Relaxed structures from a DFT study of H2O adsorbed on GaN(10-10), with one OH on each top Ga and one H on each top N

They can include metastable forms and reference structures, such as a clean host or a free molecule. Learned potentials proposed many of the starting structures, and made any amorphous part.

A slab (Ga48H26N48O13), relaxed in r2SCAN+rVV10 with the first 66 atoms held:
135
Lattice="10.8451 0 0 -4.9375 9.0948 0 0 0 31" pbc="T T F"
H 3.904 1.335 5
H 6.695 2.85 5.001
H -1.358 4.366 5.001
H 1.434 5.881 5.001
H 4.227 7.397 5
H -3.826 8.913 5
O 1.875 0.175 5.474
O 4.667 1.692 5.474
O 7.458 3.207 5.474
O -0.595 4.723 5.474
O 2.197 6.238 5.474
O 4.99 7.754 5.474
H 8.355 1.286 6.27
H 0.302 2.801 6.27
H 3.094 4.317 6.27
H 5.886 5.833 6.27
H -2.167 7.349 6.27
H 0.626 8.865 6.27
Ga 1.416 0.73 7.147
Ga 4.208 2.245 7.147
Ga 7 3.761 7.147
Ga -1.053 5.277 7.147
Ga 1.739 6.793 7.147
Ga 4.531 8.308 7.147
N 8.535 0.926 7.213
N 0.482 2.442 7.213
N 3.275 3.957 7.213
N 6.067 5.473 7.213
N -1.986 6.989 7.213
N 0.806 8.505 7.213
Ga 6.812 0.773 8.089
N 3.098 0.956 8.089
Ga -1.241 2.288 8.089
N 5.89 2.471 8.09
Ga 1.551 3.804 8.089
N -2.163 3.987 8.09
Ga 4.343 5.32 8.089
N 0.629 5.503 8.089
Ga -3.71 6.836 8.089
N 3.421 7.019 8.089
Ga -0.918 8.352 8.089
N -4.632 8.535 8.089
Ga 0.002 0.001 9.917
N 7.124 0.199 9.915
Ga 2.794 1.516 9.917
N -0.929 1.715 9.915
Ga 5.586 3.032 9.918
N 1.863 3.231 9.915
Ga -2.467 4.548 9.918
N 4.656 4.747 9.915
Ga 0.325 6.064 9.917
N -3.397 6.262 9.915
Ga 3.117 7.58 9.917
N -0.605 7.778 9.915
Ga 5.424 0.001 10.837
N 1.702 0.199 10.839
Ga 8.216 1.518 10.838
N 4.494 1.715 10.839
Ga 0.163 3.033 10.837
N 7.285 3.231 10.84
Ga 2.955 4.549 10.837
N -0.767 4.746 10.839
Ga 5.747 6.064 10.838
N 2.025 6.262 10.839
Ga -2.306 7.58 10.837
N 4.817 7.778 10.839
Ga 1.396 0.76 12.672
N 8.52 0.955 12.662
Ga 4.188 2.275 12.672
N 0.472 2.475 12.674
Ga 6.98 3.792 12.67
N 3.253 3.985 12.675
Ga -1.07 5.306 12.671
N 6.052 5.504 12.665
Ga 1.719 6.819 12.671
N -2 7.02 12.667
Ga 4.514 8.339 12.67
N 0.788 8.533 12.666
Ga 6.819 0.759 13.58
N 3.095 0.96 13.597
Ga -1.236 2.275 13.581
N 5.889 2.473 13.59
Ga 1.559 3.784 13.614
N -2.165 3.989 13.587
Ga 4.352 5.307 13.58
N 0.631 5.497 13.596
Ga -3.701 6.824 13.584
N 3.422 7.018 13.587
Ga -0.911 8.34 13.587
N -4.632 8.536 13.595
Ga -0.011 0.024 15.422
N 7.126 0.195 15.4
Ga 2.792 1.523 15.429
N 9.91 1.715 15.397
Ga 5.581 3.047 15.416
Ga -2.474 4.56 15.413
N 4.662 4.748 15.404
Ga 0.313 6.077 15.417
N -3.394 6.259 15.409
Ga 3.109 7.598 15.408
N -0.604 7.773 15.412
N 1.867 3.225 15.473
N 1.716 0.164 16.288
Ga 8.229 1.48 16.348
N 4.523 1.678 16.279
N 7.305 3.199 16.287
N -0.755 4.719 16.287
Ga 5.766 6.042 16.338
N 2.038 6.24 16.284
Ga -2.29 7.548 16.348
N 4.832 7.748 16.289
Ga 0.509 9.057 16.345
Ga 0.153 2.995 16.383
Ga 2.984 4.545 16.358
H 4.329 1.942 17.248
H 7.111 3.538 17.234
H -0.955 5.053 17.235
H 1.844 6.584 17.23
H 4.623 8.093 17.232
H 1.585 0.474 17.254
O 8.424 0.791 18.02
O 5.979 5.357 18.02
O -2.09 6.882 18.032
O 0.746 8.401 18.027
O 0.074 2.362 18.078
O 3.385 4.11 18.093
H 9.174 1.237 18.445
H 4.226 4.521 18.359
H 0.922 2.231 18.532
H 6.691 5.8 18.5
H -1.366 7.322 18.496
H 1.497 8.834 18.458
H 3.016 2.671 18.735
O 2.71 1.727 18.843
H 2.998 1.431 19.71

A slab (Ga48H26N48O13), relaxed in r2SCAN+rVV10 with the first 66 atoms held:
135
Lattice="10.8451 0 0 -4.9375 9.0948 0 0 0 31" pbc="T T F"
H 3.904 1.335 5
H 6.695 2.85 5.001
H -1.358 4.366 5.001
H 1.434 5.881 5.001
H 4.227 7.397 5
H -3.826 8.913 5
O 1.875 0.175 5.474
O 4.667 1.692 5.474
O 7.458 3.207 5.474
O -0.595 4.723 5.474
O 2.197 6.238 5.474
O 4.99 7.754 5.474
H 8.355 1.286 6.27
H 0.302 2.801 6.27
H 3.094 4.317 6.27
H 5.886 5.833 6.27
H -2.167 7.349 6.27
H 0.626 8.865 6.27
Ga 1.416 0.73 7.147
Ga 4.208 2.245 7.147
Ga 7 3.761 7.147
Ga -1.053 5.277 7.147
Ga 1.739 6.793 7.147
Ga 4.531 8.308 7.147
N 8.535 0.926 7.213
N 0.482 2.442 7.213
N 3.275 3.957 7.213
N 6.067 5.473 7.213
N -1.986 6.989 7.213
N 0.806 8.505 7.213
Ga 6.812 0.773 8.089
N 3.098 0.956 8.089
Ga -1.241 2.288 8.089
N 5.89 2.471 8.09
Ga 1.551 3.804 8.089
N -2.163 3.987 8.09
Ga 4.343 5.32 8.089
N 0.629 5.503 8.089
Ga -3.71 6.836 8.089
N 3.421 7.019 8.089
Ga -0.918 8.352 8.089
N -4.632 8.535 8.089
Ga 0.002 0.001 9.917
N 7.124 0.199 9.915
Ga 2.794 1.516 9.917
N -0.929 1.715 9.915
Ga 5.586 3.032 9.918
N 1.863 3.231 9.915
Ga -2.467 4.548 9.918
N 4.656 4.747 9.915
Ga 0.325 6.064 9.917
N -3.397 6.262 9.915
Ga 3.117 7.58 9.917
N -0.605 7.778 9.915
Ga 5.424 0.001 10.837
N 1.702 0.199 10.839
Ga 8.216 1.518 10.838
N 4.494 1.715 10.839
Ga 0.163 3.033 10.837
N 7.285 3.231 10.84
Ga 2.955 4.549 10.837
N -0.767 4.746 10.839
Ga 5.747 6.064 10.838
N 2.025 6.262 10.839
Ga -2.306 7.58 10.837
N 4.817 7.778 10.839
Ga 1.399 0.759 12.672
N 8.523 0.957 12.665
Ga 4.188 2.274 12.672
N 0.471 2.474 12.668
Ga 6.982 3.792 12.67
N 3.257 3.986 12.668
Ga -1.07 5.308 12.672
N 6.051 5.503 12.664
Ga 1.719 6.822 12.672
N -1.997 7.022 12.671
Ga 4.513 8.339 12.67
N 0.787 8.534 12.672
Ga 6.822 0.761 13.578
N 3.098 0.955 13.596
Ga -1.23 2.275 13.585
N 5.89 2.473 13.589
Ga 1.559 3.791 13.593
N -2.161 3.986 13.59
Ga 4.35 5.306 13.583
N 0.628 5.506 13.602
Ga -3.703 6.823 13.581
N 3.421 7.018 13.589
Ga -0.91 8.336 13.605
N -4.633 8.537 13.592
Ga -0.004 0.017 15.42
N 7.136 0.199 15.399
Ga 2.786 1.528 15.423
N -0.924 1.717 15.413
Ga 5.577 3.052 15.413
N 1.864 3.23 15.423
Ga -2.475 4.566 15.413
N 4.653 4.746 15.407
Ga 0.317 6.079 15.43
N 7.446 6.257 15.396
Ga 3.114 7.593 15.412
N -0.605 7.778 15.453
N 1.716 0.169 16.29
Ga 8.234 1.493 16.339
N 4.514 1.689 16.28
N 7.304 3.202 16.286
N -0.755 4.72 16.3
Ga 5.765 6.029 16.348
N 2.045 6.236 16.298
N 4.837 7.745 16.288
Ga 0.518 9.083 16.346
Ga 0.176 3.006 16.36
Ga 2.975 4.517 16.359
Ga -2.315 7.545 16.372
H 1.553 0.504 17.245
H 4.304 2.003 17.233
H 7.098 3.549 17.229
H -0.958 5.059 17.246
H 1.863 6.574 17.247
H 4.639 8.084 17.235
O 8.444 0.804 18.018
O 0.373 2.332 18.041
O 3.212 3.863 18.043
O 5.977 5.339 18.019
O -2.236 6.773 18.02
O 0.926 8.574 18.063
H 1.765 8.986 18.337
H 6.75 5.762 18.425
H 9.157 1.245 18.499
H 1.101 2.764 18.506
H 3.958 4.305 18.473
H -2.003 7.443 18.68
H -0.488 9.09 18.88
O 3.49 0.204 18.996
H 3.427 0.841 19.712

A slab (Ga48H26N48O13), relaxed in r2SCAN+rVV10 with the first 66 atoms held:
135
Lattice="10.8451 0 0 -4.9375 9.0948 0 0 0 31" pbc="T T F"
H 3.904 1.335 5
H 6.695 2.85 5.001
H -1.358 4.366 5.001
H 1.434 5.881 5.001
H 4.227 7.397 5
H -3.826 8.913 5
O 1.875 0.175 5.474
O 4.667 1.692 5.474
O 7.458 3.207 5.474
O -0.595 4.723 5.474
O 2.197 6.238 5.474
O 4.99 7.754 5.474
H 8.355 1.286 6.27
H 0.302 2.801 6.27
H 3.094 4.317 6.27
H 5.886 5.833 6.27
H -2.167 7.349 6.27
H 0.626 8.865 6.27
Ga 1.416 0.73 7.147
Ga 4.208 2.245 7.147
Ga 7 3.761 7.147
Ga -1.053 5.277 7.147
Ga 1.739 6.793 7.147
Ga 4.531 8.308 7.147
N 8.535 0.926 7.213
N 0.482 2.442 7.213
N 3.275 3.957 7.213
N 6.067 5.473 7.213
N -1.986 6.989 7.213
N 0.806 8.505 7.213
Ga 6.812 0.773 8.089
N 3.098 0.956 8.089
Ga -1.241 2.288 8.089
N 5.89 2.471 8.09
Ga 1.551 3.804 8.089
N -2.163 3.987 8.09
Ga 4.343 5.32 8.089
N 0.629 5.503 8.089
Ga -3.71 6.836 8.089
N 3.421 7.019 8.089
Ga -0.918 8.352 8.089
N -4.632 8.535 8.089
Ga 0.002 0.001 9.917
N 7.124 0.199 9.915
Ga 2.794 1.516 9.917
N -0.929 1.715 9.915
Ga 5.586 3.032 9.918
N 1.863 3.231 9.915
Ga -2.467 4.548 9.918
N 4.656 4.747 9.915
Ga 0.325 6.064 9.917
N -3.397 6.262 9.915
Ga 3.117 7.58 9.917
N -0.605 7.778 9.915
Ga 5.424 0.001 10.837
N 1.702 0.199 10.839
Ga 8.216 1.518 10.838
N 4.494 1.715 10.839
Ga 0.163 3.033 10.837
N 7.285 3.231 10.84
Ga 2.955 4.549 10.837
N -0.767 4.746 10.839
Ga 5.747 6.064 10.838
N 2.025 6.262 10.839
Ga -2.306 7.58 10.837
N 4.817 7.778 10.839
Ga 1.399 0.759 12.672
N 8.523 0.957 12.665
Ga 4.188 2.273 12.672
N 0.471 2.474 12.668
Ga 6.982 3.792 12.67
N 3.257 3.986 12.667
Ga -1.07 5.308 12.672
N 6.051 5.503 12.664
Ga 1.719 6.822 12.672
N -1.997 7.022 12.671
Ga 4.513 8.339 12.67
N 0.786 8.534 12.672
Ga 6.821 0.761 13.578
N 3.098 0.954 13.596
Ga -1.23 2.275 13.585
N 5.89 2.473 13.589
Ga 1.559 3.791 13.593
N -2.161 3.986 13.59
Ga 4.35 5.306 13.583
N 0.628 5.506 13.602
Ga -3.704 6.823 13.581
N 3.421 7.018 13.589
Ga -0.91 8.336 13.605
N -4.633 8.537 13.592
Ga -0.004 0.017 15.42
N 7.136 0.199 15.399
Ga 2.785 1.528 15.423
N -0.924 1.717 15.413
Ga 5.576 3.052 15.413
N 1.864 3.229 15.423
Ga -2.475 4.566 15.413
N 4.652 4.746 15.408
Ga 0.317 6.079 15.43
N 7.445 6.257 15.396
Ga 3.114 7.593 15.412
N -0.605 7.778 15.453
N 1.715 0.169 16.29
Ga 8.233 1.493 16.338
N 4.514 1.689 16.281
N 7.303 3.202 16.286
N -0.755 4.72 16.299
Ga 5.765 6.029 16.348
N 2.045 6.236 16.297
N 4.836 7.745 16.288
Ga 0.518 9.083 16.346
Ga 0.176 3.006 16.36
Ga 2.974 4.517 16.359
Ga -2.316 7.544 16.371
H 1.553 0.504 17.245
H 4.304 2.003 17.234
H 7.098 3.549 17.229
H -0.959 5.059 17.246
H 1.863 6.574 17.247
H 4.639 8.084 17.235
O 8.443 0.804 18.018
O 0.373 2.334 18.041
O 3.21 3.863 18.043
O 5.977 5.339 18.019
O -2.237 6.772 18.019
O 0.928 8.573 18.062
H 1.767 8.985 18.335
H 6.751 5.762 18.424
H 9.155 1.245 18.5
H 1.102 2.766 18.505
H 3.955 4.306 18.474
H -2.002 7.441 18.679
H -0.484 9.087 18.88
O 3.493 0.201 18.995
H 3.428 0.84 19.709
